Relaxed structures from a DFT study of these cases:
- HfCl4 adsorbed on a full inhibitor layer of ethanethiol (bound by EtSH → C2H5S* + ½ H2; 6.1 per nm²) on bare Cu(111)
- the reaction HfCl4 → HfCl3* + Cl* at a full inhibitor layer of ethanethiol (bound by EtSH → C2H5S* + ½ H2; 6.1 per nm²) on bare Cu(111)
- the reaction [C2H5S]* + HfCl4 → Cl* + [C2H5S]HfCl3 at a full inhibitor layer of ethanethiol (bound by EtSH → C2H5S* + ½ H2; 6.1 per nm²) on bare Cu(111)
- HfCl4 adsorbed on a full inhibitor layer of ethanethiol (bound by EtSH → C2H5S* + ½ H2; 6.1 per nm²), less one molecule per cell, on bare Cu(111)

They can include metastable forms and reference structures, such as a clean host or a free molecule. Learned potentials proposed many of the starting structures, and made any amorphous part.

A slab (C18Cl4Cu108H45HfS9), relaxed in r2SCAN+rVV10 with the first 54 atoms held:
185
Lattice="13.0813 0 0 -6.5407 11.3288 0 0 0 30" pbc="T T F"
Cu 2.907 0 6
Cu 7.267 0 6
Cu 11.628 0 6
Cu 0.727 1.259 6
Cu 5.087 1.259 6
Cu 9.448 1.259 6
Cu -1.454 2.518 6
Cu 2.907 2.518 6
Cu 7.267 2.518 6
Cu 0.727 3.776 6
Cu 5.087 3.776 6
Cu 9.448 3.776 6
Cu -1.454 5.035 6
Cu 2.907 5.035 6
Cu 7.267 5.035 6
Cu -3.634 6.294 6
Cu 0.727 6.294 6
Cu 5.087 6.294 6
Cu -1.454 7.553 6
Cu 2.907 7.553 6
Cu 7.267 7.553 6
Cu -3.634 8.811 6
Cu 0.727 8.811 6
Cu 5.087 8.811 6
Cu -5.814 10.07 6
Cu -1.453 10.07 6
Cu 2.907 10.07 6
Cu 1.454 0 8.056
Cu 5.814 0 8.056
Cu 10.174 0 8.056
Cu -0.727 1.259 8.056
Cu 3.634 1.259 8.056
Cu 7.994 1.259 8.056
Cu 1.454 2.518 8.056
Cu 5.814 2.518 8.056
Cu 10.174 2.518 8.056
Cu -0.727 3.776 8.056
Cu 3.634 3.776 8.056
Cu 7.994 3.776 8.056
Cu -2.907 5.035 8.056
Cu 1.454 5.035 8.056
Cu 5.814 5.035 8.056
Cu -0.727 6.294 8.056
Cu 3.634 6.294 8.056
Cu 7.994 6.294 8.056
Cu -2.907 7.553 8.056
Cu 1.454 7.553 8.056
Cu 5.814 7.553 8.056
Cu -5.087 8.811 8.056
Cu -0.727 8.811 8.056
Cu 3.634 8.811 8.056
Cu -2.907 10.07 8.056
Cu 1.454 10.07 8.056
Cu 5.814 10.07 8.056
Cu 6.518 1.243 10.13
Cu 2.172 1.251 10.134
Cu 10.9 1.262 10.118
Cu 0 2.519 10.093
Cu 4.354 2.514 10.094
Cu 8.711 2.523 10.079
Cu 6.537 3.746 10.095
Cu -2.172 3.773 10.12
Cu 2.184 3.76 10.099
Cu -0.001 5.037 10.119
Cu 4.351 5.027 10.135
Cu 8.7 5.018 10.13
Cu -2.189 6.298 10.08
Cu 2.18 6.296 10.095
Cu 6.535 6.29 10.095
Cu 0.009 7.548 10.12
Cu 4.364 7.534 10.097
Cu 8.718 7.522 10.096
Cu -2.201 8.794 10.13
Cu 2.18 8.813 10.118
Cu 6.533 8.804 10.132
Cu -4.366 10.066 10.095
Cu -0.009 10.074 10.079
Cu 4.361 10.073 10.087
Cu -2.184 11.297 10.096
Cu 2.187 11.327 10.115
Cu 6.545 11.313 10.098
Cu 5.067 1.221 12.145
Cu 0.742 1.27 12.143
Cu 9.465 1.3 12.14
Cu 5.093 3.725 12.139
Cu 0.739 3.757 12.131
Cu 9.468 3.773 12.147
Cu 2.919 5.045 12.146
Cu 7.25 4.996 12.142
Cu -1.436 5.074 12.143
Cu -1.431 7.549 12.147
Cu 2.922 7.534 12.134
Cu 7.27 7.503 12.14
Cu -3.65 8.772 12.145
Cu 5.095 8.822 12.135
Cu 0.746 8.85 12.142
Cu -3.628 11.277 12.141
Cu 0.746 11.327 12.143
Cu 5.1 11.311 12.127
Cu 7.222 2.459 12.16
Cu -1.43 2.607 12.17
Cu 2.914 2.569 12.162
Cu 9.402 6.235 12.16
Cu 5.094 6.342 12.164
Cu 0.752 6.382 12.172
Cu -1.498 10.012 12.16
Cu -5.811 10.12 12.161
Cu 2.93 10.166 12.156
S -0.739 1.301 13.912
S 3.582 1.345 13.941
S 1.432 5.079 13.918
S 5.779 5.115 13.939
S -5.12 8.9 13.937
S 3.585 8.871 13.907
S 8.611 2.479 13.954
S -2.29 6.261 13.953
S -0.106 10.03 13.951
H 8.36 0.341 15.025
H 10.529 4.128 15.033
H 5.287 2.621 15.062
H 7.494 6.385 15.052
H -0.385 7.911 15.051
H 5.385 9.928 15.093
H -3.429 10.17 15.084
H 5.572 0.872 15.202
H 10.011 0.976 15.198
H 0.943 2.435 15.188
H 7.753 4.634 15.218
H -0.899 4.756 15.207
H 3.143 6.22 15.151
H -3.165 8.419 15.242
H 1.277 8.522 15.209
H 1.095 0.68 15.334
C 8.95 1.225 15.276
C 4.819 1.66 15.288
H 3.265 4.466 15.345
C -1.958 5.011 15.281
C 7.012 5.433 15.289
H 5.434 8.168 15.273
C 0.22 8.789 15.288
C 4.782 9.042 15.304
C -3.911 9.215 15.308
C 0.388 1.511 15.366
C 2.574 5.311 15.357
C 4.136 1.649 16.64
C 8.591 1.792 16.635
C 1.788 5.401 16.65
C 6.318 5.452 16.636
C -2.318 5.586 16.636
H 1.096 6.246 16.63
C -4.623 9.222 16.646
C 4.031 9.163 16.613
C -0.123 9.381 16.641
H 3.37 10.032 16.615
C -0.408 1.549 16.653
H 7.529 2.045 16.688
H -1.118 2.38 16.652
H 3.377 2.432 16.711
H -3.378 5.849 16.684
H 5.561 6.238 16.684
H -1.178 9.662 16.691
H -5.378 10.01 16.693
H 12.11 0.624 16.802
H 3.648 0.689 16.829
H 1.206 4.493 16.826
H 5.825 4.499 16.842
H 3.429 8.274 16.818
H 7.96 8.268 16.835
H 0.475 10.271 16.848
H 9.165 2.695 16.854
H -1.737 6.486 16.852
H 8.806 1.057 17.419
H 4.872 1.814 17.434
H -2.112 4.854 17.423
H 7.046 5.634 17.433
H 0.075 8.652 17.434
H 4.76 9.286 17.425
H 0.265 1.673 17.508
H 2.472 5.536 17.494
H -3.905 9.392 17.455
Cl 4.562 6.911 19.57
Cl 2.405 10.058 19.613
Cl 6.216 10.339 19.665
Hf 4.382 9.091 20.3
Cl 4.35 9.039 22.597

A slab (C18Cu108H45S9), relaxed in r2SCAN+rVV10 with the first 54 atoms held:
180
Lattice="13.0813 0 0 -6.5407 11.3288 0 0 0 25" pbc="T T F"
Cu 2.907 0 6
Cu 7.267 0 6
Cu 11.628 0 6
Cu 0.727 1.259 6
Cu 5.087 1.259 6
Cu 9.448 1.259 6
Cu -1.454 2.518 6
Cu 2.907 2.518 6
Cu 7.267 2.518 6
Cu 0.727 3.776 6
Cu 5.087 3.776 6
Cu 9.448 3.776 6
Cu -1.454 5.035 6
Cu 2.907 5.035 6
Cu 7.267 5.035 6
Cu -3.634 6.294 6
Cu 0.727 6.294 6
Cu 5.087 6.294 6
Cu -1.454 7.553 6
Cu 2.907 7.553 6
Cu 7.267 7.553 6
Cu -3.634 8.811 6
Cu 0.727 8.811 6
Cu 5.087 8.811 6
Cu -5.814 10.07 6
Cu -1.453 10.07 6
Cu 2.907 10.07 6
Cu 1.454 0 8.056
Cu 5.814 0 8.056
Cu 10.174 0 8.056
Cu -0.727 1.259 8.056
Cu 3.634 1.259 8.056
Cu 7.994 1.259 8.056
Cu 1.454 2.518 8.056
Cu 5.814 2.518 8.056
Cu 10.174 2.518 8.056
Cu -0.727 3.776 8.056
Cu 3.634 3.776 8.056
Cu 7.994 3.776 8.056
Cu -2.907 5.035 8.056
Cu 1.454 5.035 8.056
Cu 5.814 5.035 8.056
Cu -0.727 6.294 8.056
Cu 3.634 6.294 8.056
Cu 7.994 6.294 8.056
Cu -2.907 7.553 8.056
Cu 1.454 7.553 8.056
Cu 5.814 7.553 8.056
Cu -5.087 8.811 8.056
Cu -0.727 8.811 8.056
Cu 3.634 8.811 8.056
Cu -2.907 10.07 8.056
Cu 1.454 10.07 8.056
Cu 5.814 10.07 8.056
Cu 6.52 1.239 10.13
Cu 2.172 1.251 10.131
Cu 10.899 1.259 10.12
Cu -0.004 2.516 10.081
Cu 4.356 2.516 10.099
Cu 8.71 2.519 10.078
Cu 6.536 3.743 10.098
Cu -2.176 3.772 10.115
Cu 2.186 3.762 10.106
Cu -0.005 5.04 10.11
Cu 4.354 5.025 10.134
Cu 8.694 5.017 10.132
Cu -2.194 6.297 10.078
Cu 2.179 6.289 10.101
Cu 6.535 6.29 10.093
Cu 0.01 7.544 10.126
Cu 4.361 7.534 10.099
Cu 8.718 7.521 10.094
Cu -2.202 8.792 10.128
Cu 2.18 8.811 10.119
Cu 6.533 8.803 10.128
Cu -4.366 10.064 10.091
Cu -0.009 10.072 10.078
Cu 4.36 10.073 10.093
Cu -2.183 11.297 10.091
Cu 2.187 11.324 10.12
Cu 6.543 11.312 10.098
Cu 5.065 1.221 12.135
Cu 0.733 1.283 12.139
Cu 9.464 1.297 12.141
Cu 0.725 3.773 12.103
Cu 9.462 3.775 12.141
Cu -1.443 5.074 12.137
Cu -1.437 7.546 12.144
Cu 2.912 7.535 12.133
Cu 7.278 7.501 12.135
Cu -3.656 8.773 12.141
Cu 0.737 8.848 12.141
Cu 5.109 8.823 12.133
Cu -3.629 11.278 12.132
Cu 5.102 11.313 12.139
Cu 7.224 2.456 12.159
Cu -1.432 2.612 12.162
Cu 2.906 2.569 12.172
Cu 5.103 3.723 12.155
Cu 2.947 5.043 12.155
Cu 7.234 4.997 12.15
Cu 9.398 6.231 12.163
Cu 5.103 6.348 12.158
Cu 0.742 6.365 12.189
Cu -1.502 10.004 12.153
Cu -5.806 10.129 12.154
Cu 2.929 10.159 12.167
Cu 0.747 11.318 12.152
S 3.598 1.322 13.934
S 12.309 1.311 13.916
S 8.618 2.481 13.948
S 1.543 5.15 13.925
S 3.655 8.884 13.901
S 7.931 8.895 13.93
S 5.68 5.131 13.971
S -2.281 6.271 13.953
S -0.135 10.086 13.956
H -0.205 7.889 14.933
H 5.745 1.088 15.014
H 10.627 4.116 15.006
H 7.463 6.396 14.986
H 8.327 0.37 15.057
H 1.031 2.32 15.136
H 7.742 4.646 15.117
H 3.223 6.364 15.148
H -3.445 10.153 15.061
H 9.993 0.972 15.212
H 5.093 2.731 15.169
H -0.827 4.803 15.183
C 7.001 5.439 15.239
H -3.168 8.403 15.192
H 1.373 8.674 15.164
C 0.293 8.815 15.23
H 5.345 10.031 15.154
H 1.058 0.558 15.276
C 8.938 1.245 15.29
C 0.416 1.439 15.329
C 4.853 1.669 15.258
C -1.895 5.018 15.262
C -3.917 9.194 15.281
H 5.441 8.281 15.382
C 4.76 9.133 15.365
C 2.343 5.802 15.464
H 3.396 3.985 15.906
H 1.62 6.488 15.911
C 2.697 4.663 16.394
C 4.298 1.297 16.618
C -0.334 1.533 16.642
C 8.598 1.846 16.639
C 6.398 5.439 16.63
C -2.278 5.564 16.624
C -4.602 9.176 16.633
C -0.141 9.281 16.605
C 3.951 9.255 16.64
H 3.263 10.102 16.589
H 4.11 0.224 16.682
H 7.546 2.137 16.686
H -0.981 2.413 16.662
H 1.808 4.097 16.683
H 9.734 5.784 16.67
H 5.641 6.22 16.738
H -1.227 9.386 16.659
H -5.365 9.955 16.706
H 12.123 0.652 16.809
H 3.363 1.819 16.826
H 9.202 2.733 16.842
H -1.734 6.484 16.849
H 7.996 8.213 16.818
H 3.364 8.353 16.827
H 5.926 4.481 16.858
H 0.306 10.246 16.858
H 3.168 5.048 17.304
H 8.787 1.118 17.435
H 5.017 1.56 17.4
H -2.046 4.833 17.404
H 7.18 5.616 17.375
H 0.169 8.554 17.363
H -3.869 9.344 17.428
H 0.375 1.61 17.472
H 4.619 9.408 17.493

A slab (C18Cl4Cu108H45HfS9), relaxed in r2SCAN+rVV10 with the first 54 atoms held:
185
Lattice="13.0813 0 0 -6.5407 11.3288 0 0 0 30" pbc="T T F"
Cu 2.907 0 6
Cu 7.267 0 6
Cu 11.628 0 6
Cu 0.727 1.259 6
Cu 5.087 1.259 6
Cu 9.448 1.259 6
Cu -1.454 2.518 6
Cu 2.907 2.518 6
Cu 7.267 2.518 6
Cu 0.727 3.776 6
Cu 5.087 3.776 6
Cu 9.448 3.776 6
Cu -1.454 5.035 6
Cu 2.907 5.035 6
Cu 7.267 5.035 6
Cu -3.634 6.294 6
Cu 0.727 6.294 6
Cu 5.087 6.294 6
Cu -1.454 7.553 6
Cu 2.907 7.553 6
Cu 7.267 7.553 6
Cu -3.634 8.811 6
Cu 0.727 8.811 6
Cu 5.087 8.811 6
Cu -5.814 10.07 6
Cu -1.453 10.07 6
Cu 2.907 10.07 6
Cu 1.454 0 8.056
Cu 5.814 0 8.056
Cu 10.174 0 8.056
Cu -0.727 1.259 8.056
Cu 3.634 1.259 8.056
Cu 7.994 1.259 8.056
Cu 1.454 2.518 8.056
Cu 5.814 2.518 8.056
Cu 10.174 2.518 8.056
Cu -0.727 3.776 8.056
Cu 3.634 3.776 8.056
Cu 7.994 3.776 8.056
Cu -2.907 5.035 8.056
Cu 1.454 5.035 8.056
Cu 5.814 5.035 8.056
Cu -0.727 6.294 8.056
Cu 3.634 6.294 8.056
Cu 7.994 6.294 8.056
Cu -2.907 7.553 8.056
Cu 1.454 7.553 8.056
Cu 5.814 7.553 8.056
Cu -5.087 8.811 8.056
Cu -0.727 8.811 8.056
Cu 3.634 8.811 8.056
Cu -2.907 10.07 8.056
Cu 1.454 10.07 8.056
Cu 5.814 10.07 8.056
Cu 2.175 1.249 10.129
Cu 6.515 1.238 10.121
Cu 10.906 1.264 10.118
Cu -0.004 2.529 10.116
Cu 4.352 2.514 10.091
Cu 8.708 2.52 10.074
Cu 6.539 3.745 10.097
Cu -2.176 3.767 10.131
Cu 2.154 3.752 10.124
Cu -0.004 5.03 10.141
Cu 4.376 5.028 10.089
Cu 8.711 5.017 10.136
Cu -2.181 6.293 10.081
Cu 2.159 6.309 10.11
Cu 6.539 6.29 10.095
Cu 0.002 7.531 10.139
Cu 4.363 7.532 10.093
Cu 8.713 7.527 10.08
Cu -2.199 8.792 10.111
Cu 2.182 8.814 10.108
Cu 6.533 8.807 10.133
Cu -4.368 10.072 10.092
Cu -0.004 10.064 10.08
Cu 4.366 10.078 10.086
Cu -6.536 11.325 10.104
Cu -2.185 11.299 10.089
Cu 2.188 11.325 10.111
Cu 2.939 5.04 12.032
Cu 5.055 1.23 12.133
Cu 0.76 1.309 12.145
Cu 9.465 1.295 12.12
Cu 7.213 2.444 12.149
Cu 5.098 3.734 12.131
Cu 7.283 4.995 12.138
Cu -1.464 5.053 12.139
Cu 9.422 6.265 12.124
Cu -1.451 7.549 12.145
Cu 2.911 7.496 12.146
Cu 7.267 7.501 12.14
Cu -3.659 8.788 12.11
Cu 0.752 8.787 12.135
Cu 5.078 8.813 12.121
Cu -1.512 10.016 12.127
Cu 2.932 10.15 12.145
Cu -3.634 11.279 12.139
Cu 0.748 11.317 12.137
Cu 5.092 11.308 12.14
Cu -1.429 2.607 12.194
Cu 2.905 2.602 12.176
Cu 9.469 3.763 12.169
Cu 5.098 6.33 12.16
Cu -5.827 10.138 12.164
Cu 0.735 3.835 12.267
Cu 0.744 6.287 12.259
S -0.694 1.25 13.889
S 3.543 1.294 13.913
S 8.589 2.482 13.926
S 5.899 5.141 13.93
S 3.536 8.829 13.894
S -5.072 8.887 13.895
S -0.088 10.004 13.856
H 3.093 5.077 13.979
Cl -2.252 6.38 14.025
S 0.774 5.173 14.519
H 8.762 0.184 14.682
C 2.561 5.25 14.928
H 5.491 9.737 14.936
H 5.584 0.734 15.023
C 9.035 1.14 15.13
H 7.479 6.548 15.056
H 5.441 7.978 15.075
H -3.42 10.15 15.072
H 1.21 0.607 15.2
H 10.12 1.195 15.227
H 5.211 2.46 15.181
H 2.784 6.272 15.235
H -0.228 8.041 15.207
H -3.118 8.406 15.212
C 4.856 8.89 15.195
C 4.801 1.452 15.273
C 7.034 5.591 15.333
C -3.878 9.183 15.287
C 0.359 1.251 15.421
H 7.823 4.835 15.352
H 1.323 8.868 15.41
C 0.242 9.01 15.382
H 0.705 2.283 15.505
H 2.652 3.232 15.603
C 3.007 4.211 15.917
H 4.096 4.186 15.937
H 7.253 1.371 16.33
S -2.204 3.917 16.337
C 8.336 1.382 16.446
H 5.365 6.285 16.54
H 5.747 11.131 16.541
C -0.409 0.815 16.646
C 4.202 1.175 16.638
C 6.261 5.668 16.634
C 4.246 9.011 16.572
C -4.588 9.149 16.623
C -0.292 9.71 16.607
H -1.379 9.768 16.583
H 3.788 0.168 16.693
H -5.362 9.914 16.689
H 3.656 9.926 16.666
H 0.111 10.717 16.693
H 11.846 1.497 16.845
H 3.599 8.167 16.803
H 8.035 8.174 16.8
H 3.415 1.879 16.902
H 8.622 2.347 16.851
H 2.655 4.418 16.926
Hf -0.298 5.355 16.93
H 5.951 4.68 16.977
H 8.617 0.607 17.166
H 5.042 9.042 17.323
H 4.986 1.249 17.397
H 6.891 6.104 17.412
H -3.864 9.319 17.425
H 0.261 0.842 17.51
Cl 1.533 6.862 17.484
H -0.005 9.144 17.494
H 8.187 4.036 17.713
Cl -1.778 6.972 17.835
C 10.308 3.763 18.096
H 9.06 5.511 18.132
H 10.266 2.692 18.309
C 8.978 4.445 18.34
Cl 0.561 3.801 18.481
H -2.026 4.172 18.777
H 8.681 4.322 19.386

A slab (C18Cl4Cu108H45HfS9), relaxed in r2SCAN+rVV10 with the first 54 atoms held:
185
Lattice="13.0813 0 0 -6.5407 11.3288 0 0 0 30" pbc="T T F"
Cu 2.907 0 6
Cu 7.267 0 6
Cu 11.628 0 6
Cu 0.727 1.259 6
Cu 5.087 1.259 6
Cu 9.448 1.259 6
Cu -1.454 2.518 6
Cu 2.907 2.518 6
Cu 7.267 2.518 6
Cu 0.727 3.776 6
Cu 5.087 3.776 6
Cu 9.448 3.776 6
Cu -1.454 5.035 6
Cu 2.907 5.035 6
Cu 7.267 5.035 6
Cu -3.634 6.294 6
Cu 0.727 6.294 6
Cu 5.087 6.294 6
Cu -1.454 7.553 6
Cu 2.907 7.553 6
Cu 7.267 7.553 6
Cu -3.634 8.811 6
Cu 0.727 8.811 6
Cu 5.087 8.811 6
Cu -5.814 10.07 6
Cu -1.453 10.07 6
Cu 2.907 10.07 6
Cu 1.454 0 8.056
Cu 5.814 0 8.056
Cu 10.174 0 8.056
Cu -0.727 1.259 8.056
Cu 3.634 1.259 8.056
Cu 7.994 1.259 8.056
Cu 1.454 2.518 8.056
Cu 5.814 2.518 8.056
Cu 10.174 2.518 8.056
Cu -0.727 3.776 8.056
Cu 3.634 3.776 8.056
Cu 7.994 3.776 8.056
Cu -2.907 5.035 8.056
Cu 1.454 5.035 8.056
Cu 5.814 5.035 8.056
Cu -0.727 6.294 8.056
Cu 3.634 6.294 8.056
Cu 7.994 6.294 8.056
Cu -2.907 7.553 8.056
Cu 1.454 7.553 8.056
Cu 5.814 7.553 8.056
Cu -5.087 8.811 8.056
Cu -0.727 8.811 8.056
Cu 3.634 8.811 8.056
Cu -2.907 10.07 8.056
Cu 1.454 10.07 8.056
Cu 5.814 10.07 8.056
Cu 6.523 1.246 10.133
Cu 2.172 1.252 10.131
Cu 10.898 1.256 10.122
Cu -0.003 2.516 10.085
Cu 4.355 2.514 10.093
Cu 8.71 2.519 10.08
Cu 6.539 3.746 10.102
Cu -2.175 3.766 10.121
Cu 2.185 3.761 10.103
Cu 0 5.037 10.111
Cu 4.352 5.025 10.135
Cu 8.701 5.019 10.144
Cu -2.185 6.289 10.081
Cu 2.182 6.293 10.097
Cu 6.535 6.288 10.097
Cu 0 7.547 10.125
Cu 4.361 7.532 10.098
Cu 8.717 7.525 10.086
Cu -2.207 8.794 10.118
Cu 2.176 8.81 10.118
Cu 6.533 8.8 10.131
Cu -4.367 10.07 10.091
Cu -0.011 10.075 10.075
Cu 4.36 10.072 10.091
Cu -2.184 11.301 10.091
Cu 2.187 11.327 10.118
Cu 6.541 11.309 10.096
Cu 5.077 1.22 12.133
Cu 0.732 1.274 12.135
Cu 9.464 1.301 12.148
Cu 5.101 3.714 12.139
Cu 0.738 3.756 12.118
Cu -1.423 5.045 12.128
Cu 9.428 6.26 12.14
Cu -1.475 7.543 12.141
Cu 2.911 7.531 12.136
Cu 7.281 7.497 12.142
Cu -3.667 8.787 12.131
Cu 0.727 8.84 12.137
Cu 5.105 8.815 12.13
Cu -1.513 10.006 12.141
Cu -3.633 11.287 12.138
Cu 0.746 11.32 12.145
Cu 5.1 11.302 12.144
Cu 7.238 2.459 12.176
Cu -1.426 2.593 12.17
Cu 2.911 2.563 12.17
Cu 9.475 3.776 12.151
Cu 2.929 5.037 12.156
Cu 7.256 4.999 12.162
Cu 5.095 6.341 12.159
Cu 0.732 6.379 12.161
Cu -5.807 10.121 12.158
Cu 2.922 10.161 12.156
S 3.638 1.322 13.933
S 12.312 1.264 13.922
S 5.719 5.108 13.942
S 1.46 5.164 13.904
S 3.634 8.884 13.889
S 7.954 8.877 13.939
S -0.126 10.046 13.926
S 8.628 2.511 13.975
Cl -2.247 6.188 14.06
H 8.359 0.324 14.946
H 3.303 6.252 15.018
H 7.394 6.439 15.036
H -3.37 10.089 15.045
H 1.096 0.358 15.132
H 5.728 0.957 15.069
H -0.242 7.921 15.06
H 10.005 0.951 15.183
C 8.942 1.197 15.248
H 1.094 2.126 15.163
H 5.19 2.643 15.202
H -3.134 8.337 15.179
H 1.371 8.659 15.173
H 5.34 9.974 15.163
C 0.473 1.238 15.295
C 4.874 1.6 15.291
H 7.675 4.702 15.279
C 6.921 5.491 15.303
H 5.444 8.218 15.316
C 0.3 8.845 15.271
C -3.863 9.143 15.275
C 4.76 9.067 15.347
C 2.416 5.734 15.385
H 3.42 3.871 15.709
H 1.765 6.448 15.893
H -2.154 4.133 16.314
C 2.763 4.549 16.253
H 1.865 4 16.546
C -0.221 1.218 16.64
C 4.262 1.276 16.639
C 8.555 1.698 16.624
C 6.195 5.561 16.631
H 5.369 6.275 16.597
C -4.533 9.149 16.635
C 3.967 9.131 16.635
C -0.059 9.429 16.621
H 3.275 9.977 16.631
H 3.979 0.224 16.698
H 12.211 0.346 16.745
H 7.499 1.977 16.662
H 9.522 6.147 16.689
H -1.138 9.563 16.72
H -5.249 9.968 16.725
H 3.374 1.878 16.837
H -0.829 2.113 16.781
H 3.385 8.22 16.792
H 8.015 8.213 16.818
H 0.421 10.399 16.774
H 9.147 2.57 16.906
H 5.784 4.589 16.911
S -0.64 5.762 17.121
H 3.279 4.876 17.161
C -2.119 4.662 17.271
H 8.729 0.917 17.372
H 0.523 1.189 17.441
H 4.988 1.472 17.435
H 6.879 5.882 17.421
H 0.273 8.757 17.418
H -3.781 9.265 17.422
C 9.702 5.46 17.517
H 4.645 9.247 17.487
H 8.85 4.779 17.588
H -1.95 3.919 18.057
H -3.316 6.031 18.445
Hf 0.304 5.457 19.262
Cl 2.089 6.927 19.332
Cl 0.965 3.25 19.543
Cl -1.328 5.955 20.828

A slab (C18Cu108H45S9), relaxed in r2SCAN+rVV10 with the first 54 atoms held:
180
Lattice="13.0813 0 0 -6.5407 11.3288 0 0 0 25" pbc="T T F"
Cu 2.907 0 6
Cu 7.267 0 6
Cu 11.628 0 6
Cu 0.727 1.259 6
Cu 5.087 1.259 6
Cu 9.448 1.259 6
Cu -1.454 2.518 6
Cu 2.907 2.518 6
Cu 7.267 2.518 6
Cu 0.727 3.776 6
Cu 5.087 3.776 6
Cu 9.448 3.776 6
Cu -1.454 5.035 6
Cu 2.907 5.035 6
Cu 7.267 5.035 6
Cu -3.634 6.294 6
Cu 0.727 6.294 6
Cu 5.087 6.294 6
Cu -1.454 7.553 6
Cu 2.907 7.553 6
Cu 7.267 7.553 6
Cu -3.634 8.811 6
Cu 0.727 8.811 6
Cu 5.087 8.811 6
Cu -5.814 10.07 6
Cu -1.453 10.07 6
Cu 2.907 10.07 6
Cu 1.454 0 8.056
Cu 5.814 0 8.056
Cu 10.174 0 8.056
Cu -0.727 1.259 8.056
Cu 3.634 1.259 8.056
Cu 7.994 1.259 8.056
Cu 1.454 2.518 8.056
Cu 5.814 2.518 8.056
Cu 10.174 2.518 8.056
Cu -0.727 3.776 8.056
Cu 3.634 3.776 8.056
Cu 7.994 3.776 8.056
Cu -2.907 5.035 8.056
Cu 1.454 5.035 8.056
Cu 5.814 5.035 8.056
Cu -0.727 6.294 8.056
Cu 3.634 6.294 8.056
Cu 7.994 6.294 8.056
Cu -2.907 7.553 8.056
Cu 1.454 7.553 8.056
Cu 5.814 7.553 8.056
Cu -5.087 8.811 8.056
Cu -0.727 8.811 8.056
Cu 3.634 8.811 8.056
Cu -2.907 10.07 8.056
Cu 1.454 10.07 8.056
Cu 5.814 10.07 8.056
Cu 6.519 1.24 10.129
Cu 2.172 1.252 10.132
Cu 10.898 1.258 10.12
Cu -0.006 2.515 10.081
Cu 4.355 2.516 10.096
Cu 8.71 2.52 10.076
Cu 6.536 3.744 10.097
Cu -2.174 3.77 10.119
Cu 2.183 3.765 10.103
Cu -0.006 5.042 10.11
Cu 4.353 5.025 10.134
Cu 8.694 5.018 10.132
Cu -2.193 6.295 10.077
Cu 2.18 6.292 10.105
Cu 6.535 6.291 10.096
Cu 0.011 7.543 10.126
Cu 4.362 7.532 10.104
Cu 8.719 7.522 10.093
Cu -2.202 8.792 10.128
Cu 2.18 8.81 10.12
Cu 6.534 8.803 10.128
Cu -4.364 10.068 10.094
Cu -0.01 10.071 10.077
Cu 4.36 10.07 10.09
Cu -2.183 11.298 10.093
Cu 2.185 11.325 10.115
Cu 6.544 11.311 10.096
Cu 5.068 1.222 12.136
Cu 0.735 1.281 12.137
Cu 9.464 1.298 12.14
Cu 0.717 3.769 12.097
Cu 9.461 3.776 12.14
Cu -1.445 5.073 12.138
Cu -1.437 7.547 12.14
Cu 2.915 7.54 12.142
Cu 7.278 7.5 12.139
Cu -3.659 8.776 12.143
Cu 0.739 8.845 12.14
Cu 5.112 8.82 12.135
Cu -3.627 11.287 12.143
Cu 0.744 11.321 12.146
Cu 5.1 11.308 12.131
Cu 7.227 2.457 12.158
Cu -1.436 2.606 12.173
Cu 2.904 2.574 12.164
Cu 5.103 3.719 12.151
Cu 2.943 5.047 12.156
Cu 7.234 4.997 12.151
Cu 9.398 6.231 12.161
Cu 5.102 6.342 12.168
Cu 0.744 6.361 12.195
Cu -1.504 10.006 12.152
Cu -5.802 10.13 12.154
Cu 2.924 10.164 12.157
S 3.611 1.345 13.939
S 12.328 1.29 13.913
S 8.621 2.482 13.947
S 1.529 5.123 13.925
S -2.278 6.282 13.946
S 3.659 8.911 13.899
S 7.912 8.897 13.937
S -0.124 10.071 13.946
S 5.67 5.105 13.974
H 5.735 1.026 15.038
H 10.641 4.122 14.995
H 7.453 6.376 14.979
H -0.212 7.89 14.956
H 8.334 0.368 15.054
H 1.04 2.321 15.13
H 7.735 4.627 15.119
H 3.182 6.385 15.135
H -3.46 10.164 15.054
H 9.999 0.97 15.205
H 5.151 2.695 15.187
H -0.835 4.847 15.225
C 6.993 5.42 15.238
H -3.157 8.417 15.161
H 1.376 8.661 15.165
C 0.298 8.815 15.237
H 5.336 10.034 15.188
H 1.069 0.562 15.296
C 8.945 1.244 15.287
C 0.425 1.443 15.333
C 4.867 1.644 15.274
C -1.911 5.038 15.27
C -3.915 9.195 15.271
H 5.426 8.279 15.392
C 4.747 9.134 15.38
C 2.323 5.795 15.46
H 3.429 4.007 15.884
H 1.584 6.458 15.914
C 2.719 4.666 16.383
C 4.285 1.297 16.63
C -0.332 1.556 16.64
C 8.607 1.844 16.637
H -0.982 2.433 16.641
C 6.393 5.427 16.63
C -2.351 5.574 16.618
H 9.658 5.781 16.624
C -4.579 9.152 16.633
C 3.923 9.24 16.646
C -0.122 9.306 16.607
H 3.235 10.087 16.598
H 4.042 0.235 16.691
H 7.554 2.13 16.688
H 1.849 4.076 16.684
H 5.631 6.203 16.732
H -1.205 9.429 16.665
H -5.344 9.925 16.73
H 12.129 0.675 16.82
H 3.376 1.866 16.834
H 9.209 2.734 16.835
H 8.028 8.184 16.81
H 3.333 8.336 16.814
H 0.341 10.266 16.845
H 5.928 4.467 16.867
H -1.828 6.5 16.869
H 3.192 5.061 17.287
H 8.804 1.118 17.433
H 5.012 1.521 17.418
H -2.141 4.84 17.403
H 7.175 5.615 17.373
H 0.181 8.585 17.374
H -3.833 9.311 17.419
H 0.373 1.65 17.472
H 4.58 9.38 17.51
